Relaxed structures from a DFT study of these cases:
- an O vacancy with added S near the interface of amorphous Al2O3 on amorphous InGaZnO4
- an O vacancy near the interface of amorphous Al2O3 on amorphous InGaZnO4

They can include metastable forms and reference structures, such as a clean host or a free molecule. Learned potentials proposed many of the starting structures, and made any amorphous part.

A periodic cell (Al52Ga20In20O157SZn20), relaxed in HSE06:
270
Lattice="11 0 0 0 11 0 0 0 25.6374" pbc="T T T"
Ga 8.293 3.757 0.309
O 7.594 9.49 0.254
O 0.267 9.927 0.251
In 2.588 3.959 0.513
Zn 6.877 0.246 0.614
O 5.704 7.199 0.637
Zn 3.613 0.534 0.687
Ga 5.692 5.318 1.094
O 8.999 5.328 1.054
In 10.969 6.139 1.149
In 3.584 7.529 1.081
O 1.396 7.718 1.123
In 9.419 9.091 1.104
O 5.888 3.243 1.19
O 3.84 5.411 1.312
O 3.087 2.215 1.617
O 9.053 2.676 1.61
Zn 10.958 2.88 1.634
O 3.361 9.766 1.554
O 0.406 0.964 1.742
Zn 1.492 9.66 1.822
O 5.641 0.321 2.154
O 0.914 4.453 2.182
O 9.694 7.509 2.527
Ga 5.816 2.082 2.559
O 8.854 10.505 2.618
O 6.398 5.58 2.877
Zn 8.456 5.777 2.903
Ga 10.425 0.292 3.129
O 4.368 7.721 3.085
Ga 2.896 1.99 3.408
In 4.393 9.899 3.394
Zn 8.822 2.804 3.525
O 0.461 9.705 3.493
O 1.136 6.685 3.689
O 7.141 1.934 3.839
O 4.631 2.656 3.881
Ga 10.818 7.94 3.935
Zn 5.023 4.673 4.008
Ga 1.367 4.831 3.955
O 2.977 0.306 4.074
O 9.237 4.524 4.227
Zn 2.949 7.097 4.267
In 6.088 7.368 4.298
O 6.165 9.441 4.346
O 1.698 2.952 4.355
In 7.604 10.913 4.393
O 10.085 1.485 4.452
O 3.221 5.153 4.568
O 7.949 6.941 5.041
Zn 1.698 10.14 4.985
O 3.059 8.803 5.144
Ga 5.722 2.333 5.507
O 6.169 4.146 5.544
Zn 0.092 2.771 5.614
O 10.72 8.05 5.725
O 0.799 4.782 5.824
O 8.922 10.131 5.794
In 8.226 5.014 5.925
O 6.657 0.885 6.092
O 5.129 6.776 6.106
In 2.753 3.909 6.288
O 4.117 2.215 6.536
In 8.76 8.204 6.645
Zn 0.308 6.428 6.654
O 0.985 10.644 6.732
In 3.958 8.24 6.924
In 9.933 0.373 7.078
Zn 2.767 0.8 7.099
O 1.464 2.441 7.146
O 9.72 2.476 7.118
O 9.436 6.223 7.335
Zn 5.593 5.268 7.362
O 4.208 10.307 7.405
O 1.828 7.504 7.552
O 7.452 4.397 7.76
O 7.027 8.764 7.772
Ga 0.914 9.105 7.78
In 6.357 10.792 7.813
O 3.908 4.402 7.959
O 10.181 8.876 8.373
O 8.361 0.349 8.505
In 8.028 2.529 8.51
Ga 4.316 2.644 8.502
O 6.012 1.91 8.657
In 0.223 3.003 8.73
Zn 8.581 5.471 8.966
O 4.206 8.182 9.015
O 3.262 1.131 9.075
O 10.879 0.961 9.265
O 5.87 5.914 9.291
O 1.939 9.643 9.297
Ga 3.849 10.054 9.315
Zn 2.259 7.441 9.525
In 6.313 7.953 9.52
O 9.468 3.802 9.623
Zn 1.591 0.459 9.929
Ga 9.968 7.889 9.947
O 5.61 10.428 9.901
O 1.57 3.867 10.029
O 8.334 7.007 10.136
O 0.445 6.882 10.331
O 4.435 3.329 10.394
Ga 4.648 5.182 10.407
In 9.328 0.222 10.462
Zn 5.962 1.423 10.569
O 7.928 1.777 10.68
O 3.151 6.322 10.825
O 9.733 9.312 11.149
Ga 2.767 2.974 11.162
O 2.095 1.33 11.573
In 1.125 5.308 11.597
O 5.976 8.195 11.602
O 3.47 9.333 11.575
In 9.096 3.144 11.67
Ga 4.284 7.421 11.947
Zn 7.359 6.436 11.96
Zn 5.331 10.086 12.04
O 5.304 5.759 12.117
O 5.349 1.027 12.311
O 10.917 3.638 12.348
O 10.14 0.946 12.378
O 8.031 4.698 12.476
O 2.713 4.113 12.593
Ga 0.905 1.196 12.912
Ga 9.859 8.818 12.907
Ga 2.315 9.176 13.006
O 8.31 7.747 13.206
O 0.642 8.26 13.241
Zn 4.327 4.632 13.469
O 3.374 7.684 13.53
O 0.463 5.668 13.588
O 7.901 2.203 13.732
Ga 6.063 1.817 13.759
O 1.663 10.711 13.823
O 6.066 9.934 14.01
O 5.861 3.626 14.098
Al 0.017 4.025 14.126
Al 7.678 4.066 14.087
Ga 7.058 8.445 14.323
O 9.65 9.92 14.3
O 0.548 2.224 14.387
In 9.513 1.135 14.617
Al 0.65 7.053 14.576
O 9.376 3.915 14.934
O 7.366 5.59 15.059
O 3.485 9.555 15.248
O 5.149 1.256 15.322
O 4.103 5.712 15.27
Al 3.702 7.587 15.333
O 5.664 7.599 15.376
Al 5.061 10.473 15.368
O 10.202 7.352 15.55
O 2.01 6.882 15.63
Al 1.974 10.478 15.607
O 3.069 3.388 15.759
O 0.773 4.307 15.837
Al 5.759 5.723 15.905
Al 8.711 6.428 15.916
Al 9.785 9.168 15.924
Al 2.473 5.083 16.005
Al 1.347 2.551 16.117
O 8.028 8.152 16.068
O 2.203 1.031 16.301
O 0.508 9.692 16.305
S 8.202 10.927 16.276
Al 4.585 2.708 16.356
O 10.575 2.011 16.666
Al 9.671 3.567 16.759
O 5.698 4.1 16.785
O 5.49 9.741 16.914
Al 6.469 8.209 17.032
O 8.895 5.21 17.202
O 8.007 2.873 17.334
O 3.891 7.679 17.315
O 6.573 6.372 17.474
Al 7.211 4.428 17.675
O 2.712 10.221 17.741
O 2.457 5.266 17.782
O 4.29 1.931 17.907
Al 4.124 9.303 17.937
Al 7.911 1.255 17.997
O 1.58 2.675 18.073
Al 0.949 9.655 18.063
Al 2.619 1.099 18.163
Al 2.674 6.898 18.358
O 10.335 3.633 18.53
Al 10.902 1.885 18.648
O 1.36 8.022 18.557
O 10.199 9.186 18.611
O 6.476 0.585 18.732
Al 1.167 4.369 18.694
O 0.857 0.281 18.825
O 6.792 8.521 18.753
O 0.148 5.832 18.939
O 9.329 1 18.984
Al 7.217 6.806 19.222
Al 9.482 5.128 19.261
Al 10.701 7.527 19.312
O 7.479 4.806 19.386
O 8.957 6.893 19.356
Al 5.093 1.551 19.487
O 4.557 9.367 19.677
Al 9.497 10.397 19.704
Al 6.384 10.007 19.832
O 3.335 0.936 19.898
O 3.451 6.772 19.947
O 1.91 4.303 20.367
O 5.944 6.43 20.404
O 0.507 1.988 20.451
O 5.979 2.849 20.453
O 8.002 10.206 20.529
Al 0.982 0.265 20.737
Al 6.147 4.662 20.836
Al 4.845 7.803 20.782
O 5.545 0.396 20.919
O 2.068 9.813 20.867
O 9.786 4.764 20.975
O 0.115 7.537 21.036
Al 3.751 10.525 20.969
Al 2.96 5.536 21.098
O 10.459 10.432 21.125
Al 1.335 3.053 21.505
O 6.209 8.829 21.475
O 4.379 4.618 21.661
Al 6.6 1.708 21.824
Al 0.066 5.836 21.846
Al 1.664 8.232 21.802
O 3.611 8.277 22.027
O 8.268 2.381 22.246
O 1.829 6.337 22.18
Al 7.609 9.653 22.155
O 7.199 4.895 22.326
Al 8.88 4.236 22.413
O 2.712 2.498 22.531
O 1.011 0.533 22.552
O 0.464 4.029 22.652
O 3.853 10.959 22.768
Al 4.155 3.416 22.942
Al 10.622 10.291 22.902
O 7.001 0.142 23.007
O 9.069 9.11 23.006
O 5.628 2.465 23.121
O 9.793 5.982 23.112
Al 2.476 0.894 23.34
O 0.778 8.911 23.299
O 5.044 6.485 23.587
Al 6.587 5.795 23.734
Al 4.154 7.944 23.654
Al 5.354 10.857 23.705
Al 9.286 7.502 23.786
Al 8.71 1.752 23.862
O 9.998 0.558 24.189
O 9.325 3.566 24.194
O 7.589 7.2 24.205
Al 0.111 3.941 24.341
O 5.377 9.161 24.255
O 4.079 3.522 24.702
O 2.833 8.061 24.771
O 2.16 0.546 24.992
Al 5.729 2.686 25.019
Al 1.048 8.418 25.028
O 6.693 4.636 25.108
O 5.194 0.86 25.157
O 7.507 1.983 25.162
O 1.019 5.137 25.228
O 10.274 7.691 25.244
Al 6.568 8.25 25.211
O 0.571 2.577 25.344
Al 0.453 0.754 25.518

A periodic cell (Al52Ga20In20O157SZn20, charge +3, net moment 1 μB), relaxed in HSE06:
270
Lattice="11 0 0 0 11 0 0 0 25.6374" pbc="T T T"
Ga 8.289 3.731 0.083
O 7.598 9.444 0.201
O 0.278 9.895 0.229
In 2.647 3.977 0.477
O 5.733 7.205 0.65
Zn 6.804 0.088 0.741
Zn 3.514 0.551 0.669
In 9.425 9.074 1.034
Ga 5.718 5.319 1.078
In 3.627 7.543 1.069
O 1.44 7.716 1.126
O 5.818 3.215 1.159
O 9.038 5.205 1.15
In 0.044 6.139 1.191
O 3.87 5.413 1.308
O 3.004 2.215 1.637
Zn 0.126 2.889 1.573
O 9.164 3.051 1.605
O 3.344 9.826 1.606
O 0.262 0.969 1.675
Zn 1.469 9.637 1.815
O 0.964 4.484 2.208
O 5.754 0.286 2.379
O 9.658 7.505 2.5
O 8.769 10.561 2.458
Ga 5.837 2.123 2.57
O 6.398 5.574 2.865
Zn 8.428 5.856 3.004
Ga 10.333 0.276 3.08
O 4.306 7.715 3.093
Ga 2.855 2.04 3.445
O 0.388 9.725 3.463
In 4.257 9.899 3.496
Zn 8.896 2.904 3.559
O 7.261 2.021 3.705
O 1.045 6.715 3.7
O 4.618 2.682 3.881
Ga 10.73 7.979 3.944
Zn 4.985 4.708 3.964
Ga 1.373 4.877 3.987
In 7.351 10.917 4.121
O 2.902 0.377 4.162
Zn 2.857 7.138 4.232
O 9.315 4.59 4.292
In 5.993 7.357 4.33
O 1.665 3.022 4.392
O 10.132 1.479 4.459
O 5.993 9.413 4.486
O 3.219 5.212 4.614
O 7.891 6.944 4.983
Zn 1.584 10.194 4.997
O 2.942 8.838 5.124
Ga 5.605 2.447 5.545
O 6.141 4.217 5.528
O 8.735 10.105 5.479
Zn 0.128 2.986 5.664
O 10.626 8.16 5.737
O 6.511 0.939 5.892
O 0.851 4.923 5.894
In 8.188 5.042 5.937
O 5.076 6.832 6.19
In 2.764 4.098 6.431
In 9.753 0.576 6.45
O 4.069 2.375 6.644
In 8.645 8.284 6.579
Zn 0.238 6.547 6.684
O 0.81 10.768 6.697
In 3.82 8.278 6.921
O 9.694 2.635 7.012
Zn 2.661 0.921 7.101
O 1.47 2.58 7.208
O 9.354 6.324 7.304
O 4.144 10.372 7.333
Zn 5.613 5.401 7.446
O 1.694 7.665 7.574
In 6.273 10.832 7.59
O 7.372 4.481 7.789
O 6.998 8.865 7.781
Ga 0.744 9.266 7.809
O 8.335 0.463 8.06
O 3.954 4.529 8.148
In 8.009 2.583 8.429
O 10.038 9.037 8.514
Ga 4.299 2.64 8.613
O 6.001 1.864 8.651
In 0.17 3.039 8.768
Zn 8.568 5.575 8.944
O 4.155 8.255 9
O 3.236 1.083 9.092
Ga 3.806 10.138 9.23
O 1.871 9.712 9.286
O 10.873 1.115 9.463
O 5.854 6.037 9.49
O 9.379 3.868 9.573
Zn 2.114 7.612 9.568
In 6.246 8.134 9.581
In 9.275 10.931 9.838
Zn 1.547 0.48 10.024
O 5.596 10.323 9.957
O 1.52 3.877 10.084
O 8.217 7.105 10.111
Ga 9.874 7.933 10.095
Ga 4.356 5.191 10.192
O 0.335 6.902 10.338
O 4.293 3.328 10.409
Zn 6.136 1.283 10.537
O 8.087 1.576 10.517
O 2.99 6.388 10.768
O 9.705 9.44 11.164
Ga 2.676 2.969 11.279
Zn 6.942 6.061 11.511
In 8.992 3.116 11.571
In 1.019 5.318 11.58
O 3.393 9.25 11.585
O 2.036 1.302 11.675
O 6.02 8.02 11.917
O 5.049 5.623 12.013
Ga 4.194 7.334 11.971
Zn 4.948 10.324 12.069
O 5.272 1.234 12.207
O 10.784 3.561 12.351
O 7.994 4.745 12.36
O 2.576 4.129 12.679
Ga 9.916 9.433 13.037
O 10.29 0.283 13.136
Ga 1.028 1.023 13.138
Ga 2.293 9.108 13.079
O 0.535 8.463 13.412
O 7.925 2.269 13.487
Zn 4.254 4.583 13.501
O 0.393 5.712 13.554
O 3.333 7.634 13.558
O 8.513 8.459 13.61
Ga 6.077 1.872 13.692
Ga 6.732 8.456 13.696
O 5.834 10.054 13.81
Al 7.702 4.13 13.999
O 1.961 10.68 13.957
O 5.897 3.678 14.077
Al 0.085 4.034 14.092
O 0.729 2.309 14.372
Al 0.624 7.076 14.597
In 9.553 1.505 14.732
O 9.411 3.763 14.898
O 7.492 5.62 15.018
O 5.255 1.268 15.309
O 4.183 5.731 15.286
O 5.834 7.651 15.256
Al 5.094 10.461 15.344
Al 3.742 7.559 15.363
O 3.594 9.452 15.351
O 2.04 6.831 15.598
O 3.124 3.395 15.748
O 10.311 7.21 15.735
O 9.536 10.33 15.745
Al 2.125 10.381 15.743
Al 5.864 5.728 15.85
O 0.782 4.297 15.861
S 8.008 10.96 15.875
Al 2.503 5.09 16.014
Al 8.716 6.481 16.032
Al 1.439 2.542 16.098
O 2.261 0.996 16.329
Al 4.651 2.716 16.344
O 0.775 9.444 16.398
O 10.603 1.982 16.607
O 8.305 8.134 16.566
Al 10.015 8.829 16.558
O 5.776 4.083 16.731
Al 9.755 3.58 16.774
O 5.604 9.745 16.88
Al 6.612 8.235 16.968
O 8.921 5.142 17.204
O 8.058 2.799 17.295
O 3.962 7.643 17.319
O 6.618 6.358 17.421
Al 7.259 4.357 17.652
O 2.504 5.232 17.793
O 2.872 10.21 17.782
Al 7.924 1.159 17.87
O 4.353 1.937 17.894
Al 4.281 9.257 17.934
O 1.607 2.629 18.056
Al 1.188 9.58 18.14
Al 2.702 1.092 18.167
Al 2.787 6.845 18.387
O 10.355 3.547 18.535
O 10.247 9.068 18.456
Al 10.938 1.806 18.612
O 6.525 0.533 18.702
Al 1.212 4.319 18.688
O 1.452 7.943 18.668
O 0.922 0.212 18.812
O 9.378 0.804 18.771
O 6.754 8.489 18.763
O 0.159 5.746 18.924
Al 7.247 6.784 19.175
Al 9.487 5.058 19.275
Al 10.759 7.415 19.323
O 7.503 4.756 19.36
O 8.992 6.845 19.365
Al 5.149 1.519 19.462
Al 9.533 10.278 19.63
O 4.605 9.347 19.702
Al 6.426 9.965 19.845
O 3.42 0.911 19.896
O 3.55 6.701 19.968
O 0.507 1.925 20.426
O 5.995 2.838 20.427
O 1.956 4.248 20.355
O 6.023 6.41 20.416
O 8.061 10.14 20.51
Al 1 0.211 20.714
Al 6.187 4.648 20.811
Al 4.905 7.767 20.791
O 2.103 9.78 20.838
O 5.646 0.376 20.935
O 9.805 4.688 20.984
O 0.148 7.484 21.032
O 10.505 10.317 21.043
Al 3.785 10.478 20.966
Al 3.01 5.474 21.104
Al 1.344 3.004 21.477
O 6.244 8.815 21.509
O 4.43 4.566 21.686
Al 6.606 1.733 21.753
Al 0.109 5.778 21.845
Al 1.707 8.175 21.779
O 3.642 8.269 22.008
Al 7.67 9.592 22.144
O 8.262 2.305 22.246
O 1.879 6.299 22.162
O 7.214 4.819 22.323
Al 8.893 4.145 22.411
O 1.002 0.464 22.525
O 2.721 2.427 22.494
O 0.527 4.005 22.637
Al 10.651 10.201 22.846
O 3.89 10.935 22.765
Al 4.171 3.323 22.913
O 9.123 9.049 22.979
O 7.145 0.103 23.098
O 5.617 2.306 23.133
O 9.866 5.971 23.097
Al 2.47 0.836 23.306
O 0.812 8.849 23.281
O 5.093 6.516 23.596
Al 4.178 7.962 23.636
Al 6.614 5.774 23.692
Al 5.396 10.875 23.709
Al 8.483 1.365 23.765
Al 9.34 7.455 23.772
O 9.962 0.445 24.14
O 9.336 3.661 24.158
O 7.639 7.152 24.194
O 5.406 9.169 24.234
Al 0.114 3.935 24.312
O 4.096 3.454 24.673
O 2.873 8.073 24.777
O 2.125 0.518 24.959
Al 5.71 2.602 25.045
Al 1.081 8.393 25.014
O 6.704 4.649 25.107
O 5.217 0.787 25.247
O 7.532 1.969 25.171
Al 6.576 8.202 25.154
O 0.533 2.536 25.283
O 1.036 5.098 25.251
O 10.301 7.631 25.262
Al 0.393 0.724 25.444

A periodic cell (Al52Ga20In20O158Zn20), relaxed in r2SCAN:
270
Lattice="11 0 0 0 11 0 0 0 25.6374" pbc="T T T"
O 7.605 9.498 0.182
O 0.308 9.93 0.218
Ga 8.316 3.78 0.309
In 2.587 3.952 0.491
O 5.713 7.184 0.629
Zn 7.041 0.277 0.736
Zn 3.59 0.536 0.682
In 9.435 9.104 1.037
Ga 5.705 5.298 1.078
O 8.983 5.36 1.073
In 3.587 7.516 1.085
O 1.406 7.734 1.13
O 5.867 3.232 1.165
In 10.97 6.157 1.183
O 3.851 5.388 1.304
O 3.107 2.203 1.624
O 9.105 2.681 1.58
Zn 0.006 2.903 1.642
O 3.356 9.807 1.579
O 0.422 0.979 1.723
Zn 1.478 9.657 1.844
O 0.965 4.478 2.155
O 5.82 0.3 2.337
O 8.762 10.661 2.376
O 9.641 7.573 2.519
Ga 5.783 2.133 2.576
O 6.391 5.545 2.856
Zn 8.444 5.855 2.94
Ga 10.341 0.324 3.049
O 4.28 7.685 3.094
Ga 2.824 2.028 3.417
Zn 8.837 2.902 3.481
O 0.374 9.751 3.469
In 4.265 9.875 3.489
O 1.011 6.716 3.689
O 7.154 2.109 3.814
O 4.568 2.7 3.886
Zn 4.961 4.712 3.963
Ga 1.328 4.871 3.961
Ga 10.714 8.008 3.973
O 2.905 0.366 4.138
In 7.339 10.932 4.099
O 9.369 4.573 4.212
O 1.609 3.006 4.333
Zn 2.828 7.135 4.255
In 6.011 7.312 4.313
O 10.088 1.498 4.438
O 6.014 9.375 4.448
O 3.187 5.209 4.587
O 7.935 6.905 4.954
Zn 1.584 10.218 5.008
O 2.932 8.844 5.121
O 8.757 10.065 5.395
Ga 5.65 2.436 5.502
O 6.129 4.234 5.537
Zn 0.097 2.971 5.621
O 10.676 8.176 5.784
O 6.442 0.861 5.884
O 0.829 4.901 5.877
In 8.255 4.987 5.908
O 5.069 6.809 6.178
In 9.742 0.567 6.405
In 2.764 4.097 6.422
O 4.092 2.391 6.644
In 8.637 8.265 6.557
Zn 0.26 6.52 6.698
O 0.805 10.773 6.709
In 3.821 8.262 6.934
O 9.672 2.674 6.984
Zn 2.678 0.903 7.094
O 1.472 2.545 7.167
O 9.386 6.304 7.303
Zn 5.635 5.355 7.368
O 4.083 10.364 7.371
O 1.713 7.622 7.588
In 6.235 10.815 7.631
O 7.376 4.495 7.787
O 6.982 8.832 7.768
Ga 0.726 9.225 7.762
O 8.321 0.464 8.017
O 3.966 4.553 8.183
In 8 2.583 8.42
O 10.021 9.006 8.514
Ga 4.296 2.638 8.607
O 5.991 1.863 8.66
In 0.18 3.058 8.726
Zn 8.589 5.571 8.925
O 4.154 8.228 9.043
O 3.207 1.109 9.122
O 1.827 9.7 9.287
Ga 3.767 10.12 9.29
O 5.904 6.001 9.544
O 10.797 1.204 9.623
O 9.387 3.873 9.578
Zn 2.123 7.604 9.575
In 6.278 8.127 9.606
In 9.241 10.879 9.794
O 5.589 10.345 9.937
Zn 1.491 0.482 9.992
O 1.572 3.86 10.07
Ga 4.341 5.186 10.134
Ga 9.894 7.891 10.087
O 8.235 7.052 10.177
O 4.348 3.323 10.439
O 0.371 6.88 10.355
O 8.043 1.521 10.55
Zn 6.082 1.31 10.553
O 3.01 6.373 10.795
O 9.758 9.406 11.16
Ga 2.712 2.922 11.265
Zn 6.981 5.814 11.367
In 9.088 3.005 11.519
O 3.393 9.289 11.548
In 1.065 5.291 11.579
O 2.03 1.271 11.671
Ga 4.223 7.353 11.963
O 5.954 8.229 11.965
O 5.124 5.683 12.051
Zn 5.082 10.228 12.059
O 5.229 1.172 12.235
O 10.843 3.51 12.35
O 7.995 4.559 12.359
O 2.615 4.094 12.683
Ga 2.284 9.137 13.017
Ga 9.929 9.396 12.997
Ga 0.992 1.043 13.12
O 10.271 0.244 13.208
Zn 4.302 4.564 13.448
O 0.548 8.446 13.404
O 3.326 7.663 13.542
O 0.401 5.68 13.578
Ga 6.042 1.78 13.731
O 7.894 2.106 13.72
O 8.556 8.438 13.677
Ga 6.762 8.474 13.712
O 5.995 10.144 13.919
O 1.944 10.689 13.94
Al 7.704 4.03 14.026
O 5.886 3.619 14.067
Al 0.073 3.994 14.087
O 0.751 2.302 14.396
Al 0.617 7.075 14.591
In 9.507 1.361 14.86
O 9.419 3.742 14.881
O 7.484 5.588 14.991
O 5.819 7.655 15.248
O 4.176 5.73 15.277
Al 3.747 7.568 15.333
O 5.18 1.275 15.352
O 3.603 9.47 15.351
Al 5.105 10.485 15.377
O 2.034 6.845 15.601
O 10.307 7.25 15.74
Al 2.117 10.399 15.706
O 3.101 3.408 15.767
Al 5.862 5.73 15.834
O 0.739 4.292 15.909
Al 2.497 5.101 16.007
Al 8.708 6.489 15.99
O 9.427 10.547 16.008
Al 1.443 2.538 16.102
O 8.049 0.072 16.251
O 2.272 0.999 16.337
Al 4.631 2.725 16.351
O 0.692 9.533 16.354
O 8.276 8.154 16.509
Al 9.932 8.892 16.547
O 10.615 1.977 16.625
Al 9.809 3.609 16.73
O 5.773 4.082 16.727
O 5.614 9.754 16.893
Al 6.602 8.244 16.96
O 8.075 2.752 17.213
O 8.916 5.142 17.168
O 3.957 7.647 17.309
O 6.612 6.374 17.398
Al 7.282 4.299 17.62
Al 7.933 1.087 17.776
O 2.506 5.239 17.791
O 2.846 10.2 17.774
O 4.344 1.96 17.916
Al 4.266 9.262 17.922
O 1.601 2.634 18.064
Al 1.145 9.601 18.105
Al 2.695 1.098 18.176
Al 2.77 6.861 18.373
O 10.341 3.555 18.526
O 10.218 9.084 18.457
Al 10.914 1.812 18.615
O 1.423 7.958 18.615
O 6.531 0.525 18.656
Al 1.204 4.327 18.68
O 0.908 0.221 18.808
O 9.359 0.816 18.771
O 6.778 8.489 18.752
O 0.149 5.76 18.886
Al 7.23 6.771 19.148
O 7.516 4.729 19.326
Al 9.479 5.059 19.253
O 8.978 6.845 19.345
Al 10.742 7.426 19.303
Al 5.173 1.519 19.464
Al 9.519 10.302 19.646
O 4.596 9.325 19.684
Al 6.424 9.959 19.822
O 3.388 0.918 19.9
O 3.508 6.718 19.965
O 0.49 1.935 20.424
O 6.036 2.802 20.449
O 1.92 4.262 20.358
O 5.993 6.376 20.364
O 8.046 10.158 20.517
Al 1.017 0.219 20.709
Al 6.185 4.615 20.806
Al 4.899 7.752 20.791
O 2.11 9.776 20.828
O 5.61 0.35 20.876
O 9.812 4.719 20.965
O 0.144 7.487 21.018
Al 3.803 10.487 20.963
Al 2.993 5.479 21.101
O 10.509 10.341 21.051
Al 1.33 3.004 21.487
O 6.253 8.772 21.482
O 4.416 4.557 21.637
Al 6.637 1.655 21.828
Al 1.708 8.194 21.788
Al 0.097 5.79 21.854
O 3.641 8.26 22.015
O 8.301 2.341 22.246
O 1.863 6.298 22.175
Al 7.635 9.616 22.158
O 7.222 4.857 22.305
Al 8.9 4.199 22.407
O 1.034 0.492 22.512
O 2.727 2.459 22.492
O 0.487 3.997 22.645
O 3.905 10.944 22.762
Al 4.178 3.362 22.925
Al 10.648 10.252 22.868
O 7.017 0.102 23.005
O 9.113 9.084 22.986
O 5.644 2.396 23.123
O 9.81 5.951 23.102
Al 2.502 0.862 23.309
O 0.817 8.885 23.27
O 5.051 6.444 23.539
Al 4.17 7.911 23.646
Al 6.603 5.769 23.709
Al 9.301 7.471 23.776
Al 5.385 10.835 23.764
Al 8.741 1.737 23.877
O 10.037 0.544 24.164
O 9.345 3.554 24.191
O 7.597 7.183 24.181
O 5.38 9.126 24.25
Al 0.128 3.955 24.341
O 4.087 3.48 24.681
O 2.849 8.037 24.762
O 2.18 0.543 24.962
Al 5.74 2.639 25.028
Al 1.071 8.405 25.016
O 6.715 4.616 25.085
O 5.228 0.82 25.233
O 7.534 1.961 25.173
O 1.014 5.177 25.209
O 10.3 7.679 25.219
Al 6.582 8.236 25.207
O 0.617 2.59 25.333
Al 0.477 0.758 25.503
